Relaxed surfaces of PbHf15Mg16N32 (P-4m2)

Miller indices refer to the conventional cell with roughly a = 8.9 Å, c = 9.2 Å. A slab's termination, or an adsorbate's site, needn't be the most stable one. Unless it was free, the lattice is the bulk crystal's, which may come from another functional.

A (001) slab (30 Hf, 32 Mg, 64 N and 2 Pb atoms), relaxed in r2SCAN with the first 64 atoms held:
128
Lattice="8.8597 0 0 0 8.8597 0 0 0 31.2122" pbc="T T F"
N 0 2.228 12.079
N 4.43 2.22 12.082
N 0 6.632 12.079
N 4.43 6.64 12.082
Mg 0 0 12.177
Mg 4.43 0 12.167
Hf 2.224 2.224 12.177
Hf 6.636 2.224 12.177
Mg 0 4.43 12.188
Mg 4.43 4.43 12.177
Hf 2.224 6.636 12.177
Hf 6.636 6.636 12.177
N 2.228 0 12.276
N 6.632 0 12.276
N 2.22 4.43 12.273
N 6.64 4.43 12.273
Hf 2.226 0 14.444
Hf 6.634 0 14.444
Mg 0 2.221 14.447
N 2.216 2.214 14.37
N 6.644 2.214 14.37
Mg 0 6.639 14.447
N 2.216 6.646 14.37
N 6.644 6.646 14.37
N 0 0 14.455
Mg 4.43 2.216 14.471
N 0 4.43 14.545
Hf 2.217 4.43 14.47
Hf 6.643 4.43 14.47
Mg 4.43 6.644 14.471
N 4.43 0 14.554
N 4.43 4.43 14.559
N 2.282 0 16.673
N 6.577 0 16.673
Hf 0 4.43 16.744
N 2.221 4.43 16.653
N 6.638 4.43 16.653
Pb 0 0 16.754
Hf 4.43 0 16.763
Mg 2.222 2.222 16.754
Mg 6.638 2.222 16.754
N 0 2.282 16.835
Hf 4.43 4.43 16.754
N 0 6.577 16.835
Mg 2.222 6.638 16.754
Mg 6.638 6.638 16.754
N 4.43 2.221 16.855
N 4.43 6.638 16.855
N 4.43 4.43 18.948
N 4.43 0 18.962
Hf 4.43 2.217 19.038
N 0 4.43 18.954
Mg 2.216 4.43 19.037
Mg 6.644 4.43 19.037
Hf 4.43 6.643 19.038
N 0 0 19.053
Mg 2.221 0 19.061
Mg 6.639 0 19.061
Hf 0 2.226 19.063
N 2.214 2.216 19.138
N 6.646 2.216 19.138
Hf 0 6.634 19.063
N 2.214 6.644 19.138
N 6.646 6.644 19.138
Pb 0 0 7.427
N 2.285 0 7.517
N 6.575 0 7.517
N 2.232 4.43 7.538
N 6.628 4.43 7.538
Hf 4.43 0 7.647
N 4.43 2.214 7.742
N 0 2.287 7.697
Mg 2.229 2.254 7.664
Mg 6.63 2.254 7.664
Hf 0 4.43 7.673
Hf 4.43 4.43 7.673
N 0 6.573 7.697
Mg 2.229 6.605 7.664
N 4.43 6.645 7.742
Mg 6.63 6.605 7.664
N 4.43 0 9.744
N 0 4.43 9.749
N 4.43 4.43 9.76
N 0 0 9.854
Mg 2.199 0 9.857
Mg 6.66 0 9.857
Hf 0 2.162 9.9
Hf 4.43 2.212 9.889
Mg 2.2 4.43 9.851
Mg 6.66 4.43 9.851
Hf 4.43 6.648 9.889
Hf 0 6.698 9.9
N 2.215 2.206 9.997
N 6.645 2.206 9.997
N 2.215 6.653 9.997
N 6.645 6.653 9.997
N 0 2.226 21.22
N 4.43 2.218 21.221
N 0 6.634 21.22
N 4.43 6.641 21.221
Hf 2.222 2.218 21.336
Hf 6.637 2.218 21.336
Hf 2.222 6.642 21.336
Hf 6.637 6.642 21.336
Mg 0 0 21.386
Mg 4.43 0 21.377
Mg 0 4.43 21.391
Mg 4.43 4.43 21.382
N 2.219 0 21.479
N 6.641 0 21.479
N 2.218 4.43 21.48
N 6.642 4.43 21.48
N 2.215 2.215 23.487
N 6.645 2.215 23.487
N 2.215 6.645 23.487
N 6.645 6.645 23.487
Hf 2.216 0 23.566
Hf 6.643 0 23.566
Mg 0 2.216 23.578
Mg 4.43 2.215 23.584
Hf 2.216 4.43 23.57
Hf 6.644 4.43 23.57
Mg 0 6.644 23.578
Mg 4.43 6.645 23.584
N 0 0 23.701
N 4.43 0 23.71
N 0 4.43 23.708
N 4.43 4.43 23.713

A (112) slab (45 Hf, 48 Mg, 96 N and 3 Pb atoms), relaxed in r2SCAN with the first 112 atoms held:
192
Lattice="12.5295 0 0 0 15.5165 0 0 0 29.6274" pbc="T T F"
Mg 1.566 2.951 12.038
Hf 10.965 2.951 12.039
N 1.575 6.769 11.968
N 7.827 6.78 11.963
Hf 1.574 10.706 12.021
Mg 4.699 10.716 12.047
Hf 7.83 10.715 12.046
Mg 10.959 10.705 12.025
N 4.651 14.506 12.005
N 10.968 14.536 11.958
Hf 4.691 2.973 12.055
Mg 7.835 2.969 12.055
N 4.702 6.893 12.117
N 10.954 6.885 12.127
N 7.879 14.602 12.136
N 1.562 14.655 12.121
N 0 1.635 12.89
N 3.132 9.393 12.888
N 9.397 9.391 12.89
N 3.133 1.748 13.042
N 6.265 1.696 12.974
N 9.397 1.745 13.044
Hf 0 5.559 12.973
Mg 3.132 5.575 12.975
Hf 6.265 5.579 12.959
Mg 9.397 5.563 12.957
N 0 9.442 12.958
N 6.265 9.504 13.042
Mg 0 13.335 12.96
Hf 3.132 13.333 12.974
Mg 6.265 13.319 12.972
Hf 9.397 13.322 12.958
N 10.967 4.245 13.815
N 4.69 4.254 13.805
N 7.826 11.999 13.811
N 1.614 12.053 13.796
Hf 1.565 0.424 13.886
Mg 4.694 0.433 13.907
Hf 7.838 0.432 13.911
Mg 10.964 0.423 13.885
Mg 1.57 8.169 13.877
Hf 4.7 8.187 13.893
Mg 7.83 8.187 13.894
Hf 10.956 8.165 13.877
N 10.916 12.149 13.927
N 1.563 4.358 13.969
N 7.84 4.37 13.964
N 4.703 12.119 13.974
N 6.266 6.863 14.737
N 12.528 6.863 14.737
N 3.132 14.63 14.749
N 9.397 14.625 14.742
Mg 0 3.04 14.814
Hf 3.12 3.04 14.814
Mg 6.265 3.04 14.814
Hf 9.41 3.04 14.814
Pb 0 10.798 14.814
Mg 3.142 10.798 14.814
Hf 6.265 10.798 14.814
Mg 9.387 10.798 14.814
N 3.132 6.966 14.878
N 9.397 6.971 14.885
N 6.266 14.734 14.891
N 12.528 14.733 14.891
N 1.563 1.722 15.658
N 7.84 1.71 15.663
Mg 4.694 5.647 15.72
Hf 7.838 5.648 15.716
Hf 1.565 5.656 15.742
Mg 10.964 5.657 15.742
N 10.916 9.447 15.7
N 4.703 9.477 15.653
Hf 4.7 13.409 15.735
Mg 7.83 13.409 15.734
N 4.69 1.826 15.822
N 10.967 1.834 15.812
N 1.614 9.543 15.831
N 7.826 9.597 15.816
Mg 1.57 13.427 15.75
Hf 10.956 13.431 15.75
N 3.133 4.332 16.585
N 9.397 4.335 16.583
N 6.265 12.093 16.586
Hf 0 0.52 16.654
Mg 3.132 0.504 16.653
Hf 6.265 0.5 16.669
Mg 9.397 0.517 16.67
N 0 4.445 16.737
N 6.265 4.383 16.653
Mg 0 8.261 16.667
Hf 3.132 8.263 16.654
Mg 6.265 8.277 16.656
Hf 9.397 8.274 16.669
N 0 12.154 16.67
N 3.132 12.203 16.739
N 9.397 12.205 16.738
N 1.562 6.941 17.506
N 7.879 6.995 17.492
N 4.702 14.703 17.51
N 10.954 14.711 17.501
Mg 1.566 3.128 17.589
Hf 4.691 3.106 17.572
Mg 7.835 3.11 17.573
Hf 10.965 3.129 17.588
N 4.651 7.09 17.623
Hf 1.574 10.89 17.607
Mg 4.699 10.881 17.581
Hf 7.83 10.882 17.581
Mg 10.959 10.891 17.603
N 10.968 7.06 17.67
N 1.575 14.828 17.66
N 7.827 14.816 17.664
N 12.461 8.989 7.672
Hf 11.102 7.72 8.426
N 1.531 3.852 8.569
Mg 1.515 8.001 8.554
N 10.835 11.724 8.666
Hf 12.31 10.393 9.115
N 12.45 6.616 9.321
Hf 2.929 2.698 9.434
N 9.38 6.686 9.404
N 3.053 6.783 9.445
Mg 12.526 2.76 9.469
Mg 9.288 10.753 9.502
N 0.143 14.305 9.553
Hf 1.496 5.377 9.942
N 10.883 9.147 10.008
Hf 11.179 13.082 10.13
N 1.592 1.583 10.32
N 4.537 1.647 10.25
N 1.482 9.306 10.295
N 11.004 1.641 10.381
Hf 8.016 5.398 10.351
Mg 10.954 5.533 10.396
Mg 4.501 5.571 10.376
N 7.762 9.455 10.402
Mg 1.61 13.207 10.427
Pb 6.151 0.172 10.947
Hf 0.006 0.267 10.958
N 3.131 4.105 10.998
Hf 9.328 8.114 11.001
N 6.237 4.426 11.105
Hf 2.897 7.997 11.12
N 0.003 11.832 11.052
N 9.332 4.255 11.196
N 12.481 4.275 11.195
Mg 12.482 8.062 11.165
Mg 3.122 0.383 11.292
Mg 9.576 0.385 11.31
Mg 6.388 8.183 11.327
N 9.34 11.936 11.266
N 3.099 11.96 11.319
Mg 3.122 5.696 18.335
Mg 9.576 5.694 18.318
N 3.099 9.636 18.308
Mg 6.388 13.413 18.3
N 9.332 1.825 18.432
N 12.481 1.805 18.433
N 9.34 9.66 18.361
N 6.237 1.654 18.522
Mg 12.482 13.534 18.463
Hf 2.897 13.599 18.507
N 3.131 1.975 18.629
N 0.003 9.764 18.576
Hf 9.328 13.483 18.627
Hf 0.006 5.813 18.669
Pb 6.151 5.908 18.681
Mg 10.954 0.546 19.231
N 11.004 4.438 19.246
Mg 1.61 8.389 19.201
N 7.762 12.141 19.225
Mg 4.501 0.509 19.252
Hf 8.016 0.681 19.276
N 1.592 4.496 19.307
N 1.482 12.291 19.333
N 4.537 4.432 19.377
Hf 11.179 8.514 19.498
N 10.883 12.449 19.619
Hf 1.496 0.703 19.686
N 0.143 7.291 20.074
Mg 9.288 10.843 20.126
Mg 12.526 3.319 20.159
Hf 2.929 3.382 20.193
N 3.053 14.813 20.183
N 9.38 14.91 20.223
N 12.45 14.98 20.306
Hf 12.31 11.203 20.512
N 10.835 9.872 20.962
N 1.531 2.227 21.058
Mg 1.515 13.595 21.073
Hf 11.102 13.876 21.202
N 12.461 12.607 21.956

A (100) slab (30 Hf, 32 Mg, 64 N and 2 Pb atoms), relaxed in r2SCAN with the first 64 atoms held:
128
Lattice="8.8597 0 0 0 9.1528 0 0 0 30.5057" pbc="T T F"
Mg 2.222 0 11.924
Mg 6.638 0 11.924
Mg 0 2.307 11.925
Mg 4.43 2.283 11.93
N 2.216 2.384 11.932
N 6.644 2.384 11.932
Hf 2.224 4.576 11.922
Hf 6.636 4.576 11.922
N 0 4.675 11.918
N 4.43 4.672 11.926
Hf 0 6.843 11.92
N 2.214 6.769 11.93
N 6.646 6.769 11.93
Hf 4.43 6.869 11.929
N 0 9.072 11.864
N 4.43 9.052 11.925
Pb 0 0 14.146
N 2.282 0.081 14.146
N 6.577 0.081 14.146
N 4.43 2.2 14.146
N 0 2.299 14.146
Hf 2.226 2.31 14.146
Hf 6.634 2.31 14.146
N 2.228 4.478 14.146
N 6.632 4.478 14.146
Mg 0 4.576 14.146
Mg 4.43 4.587 14.146
Mg 2.221 6.846 14.146
Mg 6.639 6.846 14.146
N 0 6.854 14.146
N 4.43 6.944 14.146
Hf 4.43 9.143 14.146
Mg 2.222 0 16.368
Mg 6.638 0 16.368
Mg 0 2.307 16.367
Mg 4.43 2.283 16.362
N 2.216 2.384 16.36
N 6.644 2.384 16.36
Hf 2.224 4.576 16.37
Hf 6.636 4.576 16.37
N 0 4.675 16.374
N 4.43 4.672 16.366
Hf 0 6.843 16.372
N 2.214 6.769 16.362
N 6.646 6.769 16.362
Hf 4.43 6.869 16.363
N 0 9.072 16.428
N 4.43 9.052 16.367
Hf 0 0.009 18.576
Hf 4.43 0 18.576
N 2.221 0.101 18.576
N 6.638 0.101 18.576
N 0 2.208 18.576
N 4.43 2.194 18.576
Hf 2.217 2.284 18.576
Hf 6.643 2.284 18.576
N 2.22 4.481 18.576
N 6.64 4.481 18.576
Mg 0 4.566 18.576
Mg 4.43 4.576 18.576
Mg 2.216 6.87 18.576
Mg 6.644 6.87 18.576
N 0 6.953 18.576
N 4.43 6.958 18.576
Mg 2.216 0.016 7.512
Mg 6.643 0.016 7.512
Mg 0 2.278 7.513
Mg 4.43 2.274 7.514
N 0 4.673 7.49
N 4.43 4.673 7.492
N 2.215 6.771 7.492
N 6.644 6.771 7.492
N 2.217 2.409 7.557
N 6.643 2.409 7.557
Hf 2.217 4.552 7.603
Hf 6.643 4.552 7.603
Hf 0 6.891 7.599
Hf 4.43 6.894 7.603
N 0 9.039 7.551
N 4.43 9.036 7.554
Hf 0 0.039 9.69
Hf 4.43 0.036 9.696
N 2.218 0.1 9.736
N 6.642 0.1 9.736
N 0 2.202 9.737
N 4.43 2.194 9.747
Hf 2.215 2.252 9.693
Hf 6.644 2.252 9.693
Mg 0 4.548 9.711
N 2.218 4.506 9.692
N 6.642 4.506 9.692
Mg 4.43 4.553 9.715
N 0 6.935 9.687
Mg 2.215 6.891 9.715
N 4.43 6.938 9.691
Mg 6.645 6.891 9.715
N 0 9.078 20.749
Mg 0 2.241 20.802
Mg 4.43 2.311 20.777
N 2.215 2.361 20.822
N 6.645 2.361 20.822
Hf 2.193 4.622 20.787
Hf 6.666 4.622 20.787
N 0 4.693 20.772
N 4.43 4.673 20.75
N 2.209 6.776 20.768
Hf 4.43 6.826 20.797
N 6.651 6.776 20.768
Hf 0 6.897 20.806
Mg 2.199 9.127 20.802
N 4.43 9.07 20.816
Mg 6.661 9.127 20.802
Hf 2.255 2.35 22.898
Hf 6.605 2.35 22.898
N 2.223 4.455 22.943
N 6.637 4.455 22.943
N 4.43 6.941 22.942
Hf 4.43 9.095 22.912
N 2.304 0.075 23.047
N 6.556 0.075 23.047
N 4.43 2.203 23.003
Mg 0 4.594 23.017
Mg 4.43 4.619 22.966
Mg 2.237 6.805 22.999
Mg 6.623 6.805 22.999
N 0 6.861 23.011
N 0 2.262 23.063
Pb 0 9.111 23.154

A (102) slab (45 Hf, 48 Mg, 96 N and 3 Pb atoms), relaxed in r2SCAN with the first 80 atoms held:
192
Lattice="8.8597 0 0 0 19.9437 0 0 0 29.2407" pbc="T T F"
N 4.43 5.21 12.509
N 2.22 10.193 12.503
N 6.64 10.193 12.503
Hf 0 0.269 12.596
Hf 4.43 0.265 12.587
N 0 5.255 12.597
Hf 2.226 5.26 12.606
Hf 6.634 5.26 12.606
Mg 0 10.232 12.578
Mg 4.43 10.237 12.587
N 0 15.218 12.578
Mg 2.221 15.214 12.571
Mg 6.639 15.214 12.571
N 2.221 0.311 12.677
N 6.638 0.311 12.677
N 4.43 15.259 12.658
N 2.214 13.21 13.52
N 6.646 13.21 13.52
N 4.43 18.2 13.511
N 0 18.263 13.501
Mg 0 3.286 13.623
Mg 4.43 3.28 13.6
Hf 2.224 8.277 13.6
Hf 6.636 8.277 13.6
Hf 0 13.235 13.59
Hf 4.43 13.255 13.609
Mg 2.222 18.247 13.601
Mg 6.638 18.247 13.601
N 2.216 3.328 13.688
N 6.644 3.328 13.688
N 0 8.325 13.686
N 4.43 8.317 13.686
N 0 1.278 14.55
N 4.43 1.272 14.537
N 2.228 6.256 14.533
N 6.632 6.256 14.533
Hf 2.217 1.313 14.616
Hf 6.643 1.313 14.616
Mg 0 6.301 14.62
Mg 4.43 6.306 14.63
Mg 2.216 11.289 14.625
Mg 6.644 11.289 14.625
Pb 0 16.273 14.62
Hf 4.43 16.268 14.612
N 0 11.327 14.699
N 4.43 11.33 14.704
N 2.282 16.31 14.692
N 6.577 16.31 14.692
Hf 2.224 4.325 15.641
Hf 6.636 4.325 15.641
Hf 0 9.318 15.613
N 2.214 9.276 15.552
Hf 4.43 9.322 15.64
N 6.646 9.276 15.552
N 0 14.208 15.596
Mg 2.222 14.299 15.64
N 4.43 14.253 15.55
Mg 6.638 14.299 15.64
Mg 4.43 19.289 15.632
N 0 4.367 15.73
N 4.43 4.372 15.724
Mg 0 19.305 15.651
N 2.216 19.333 15.722
N 6.644 19.333 15.722
N 2.22 2.321 16.569
N 6.64 2.321 16.569
Mg 0 2.36 16.644
N 0 7.346 16.644
Mg 2.221 7.342 16.637
Mg 6.639 7.342 16.637
N 4.43 17.282 16.575
Mg 4.43 2.365 16.653
N 4.43 7.388 16.724
Hf 0 12.341 16.662
Hf 4.43 12.337 16.653
N 2.221 12.383 16.743
N 6.638 12.383 16.743
N 0 17.328 16.663
Hf 2.226 17.333 16.672
Hf 6.634 17.333 16.672
Mg 0 14.848 7.719
Mg 4.43 14.84 7.715
N 2.217 14.896 7.69
N 6.642 14.896 7.69
N 0 12.874 8.469
N 4.43 12.865 8.457
Hf 2.217 12.97 8.533
Hf 6.643 12.97 8.533
Hf 2.226 15.884 9.49
Hf 6.634 15.884 9.49
Mg 0 11.093 9.628
Mg 4.43 11.089 9.622
N 0 16.014 9.564
N 4.43 16.008 9.577
N 2.213 11.132 9.715
N 6.646 11.132 9.715
Pb 0 4.058 10.427
N 2.22 14.029 10.418
N 6.64 14.029 10.418
N 0 9.128 10.527
N 4.43 9.133 10.515
Hf 2.211 9.191 10.634
Hf 6.648 9.191 10.634
Mg 0 14.072 10.561
Mg 4.43 14.08 10.581
N 2.383 4.134 10.686
N 6.477 4.134 10.686
N 0 19.161 10.742
Hf 4.43 3.994 10.772
Mg 2.218 19.159 10.785
N 4.43 19.167 10.753
Mg 6.642 19.159 10.785
N 2.214 17.105 11.367
N 6.646 17.105 11.367
Hf 0 17.206 11.375
Hf 4.43 17.211 11.426
Hf 2.223 12.168 11.592
Hf 6.637 12.168 11.592
N 0 2.232 11.691
N 4.43 2.27 11.697
Mg 0 7.307 11.684
N 2.225 7.304 11.718
Mg 4.43 7.344 11.661
N 6.635 7.304 11.718
N 0 12.221 11.69
N 4.43 12.226 11.686
Mg 2.172 2.301 11.756
Mg 6.688 2.301 11.756
N 2.215 5.35 17.548
N 6.644 5.35 17.548
Mg 2.227 10.258 17.536
N 4.43 10.29 17.517
Mg 6.632 10.258 17.536
N 0 10.363 17.508
Mg 4.43 15.351 17.542
Hf 0 5.437 17.605
Hf 4.43 5.376 17.649
Mg 0 15.363 17.565
Hf 2.221 0.439 17.669
Hf 6.639 0.439 17.669
N 2.215 15.415 17.748
N 6.645 15.415 17.748
N 0 0.481 17.757
N 4.43 0.475 17.755
Hf 4.43 8.367 18.607
N 0 13.446 18.563
N 4.43 13.444 18.552
Hf 2.215 13.563 18.608
Hf 6.645 13.563 18.608
N 2.226 18.32 18.596
N 6.634 18.32 18.596
Mg 0 18.412 18.637
Mg 4.43 18.409 18.637
Mg 2.205 3.462 18.693
Mg 6.655 3.462 18.693
N 2.293 8.452 18.722
N 6.567 8.452 18.722
N 0 3.505 18.787
N 4.43 3.502 18.78
Pb 0 8.473 18.777
N 4.43 6.426 19.525
N 0 6.4 19.61
Mg 2.224 6.426 19.609
Mg 6.636 6.426 19.609
N 2.216 1.41 19.694
N 6.644 1.41 19.694
Hf 0 1.47 19.85
Hf 4.43 1.472 19.861
Hf 2.217 16.392 19.893
Hf 6.643 16.392 19.893
N 0 16.497 20.008
N 4.43 16.499 20.008
Mg 0 14.346 20.465
Mg 4.43 14.348 20.46
N 2.219 14.387 20.5
N 6.641 14.387 20.5
Mg 2.217 19.384 20.53
Mg 6.643 19.384 20.53
Hf 0 4.505 20.62
Hf 4.43 4.514 20.628
N 2.224 4.609 20.701
N 6.635 4.609 20.701
N 0 19.411 20.664
N 4.43 19.412 20.67
N 0 2.641 21.57
N 4.43 2.637 21.567
Mg 2.217 2.731 21.558
Mg 6.643 2.731 21.558
Hf 0 17.732 21.638
Hf 4.43 17.733 21.641
N 2.214 17.576 21.686
N 6.645 17.576 21.686
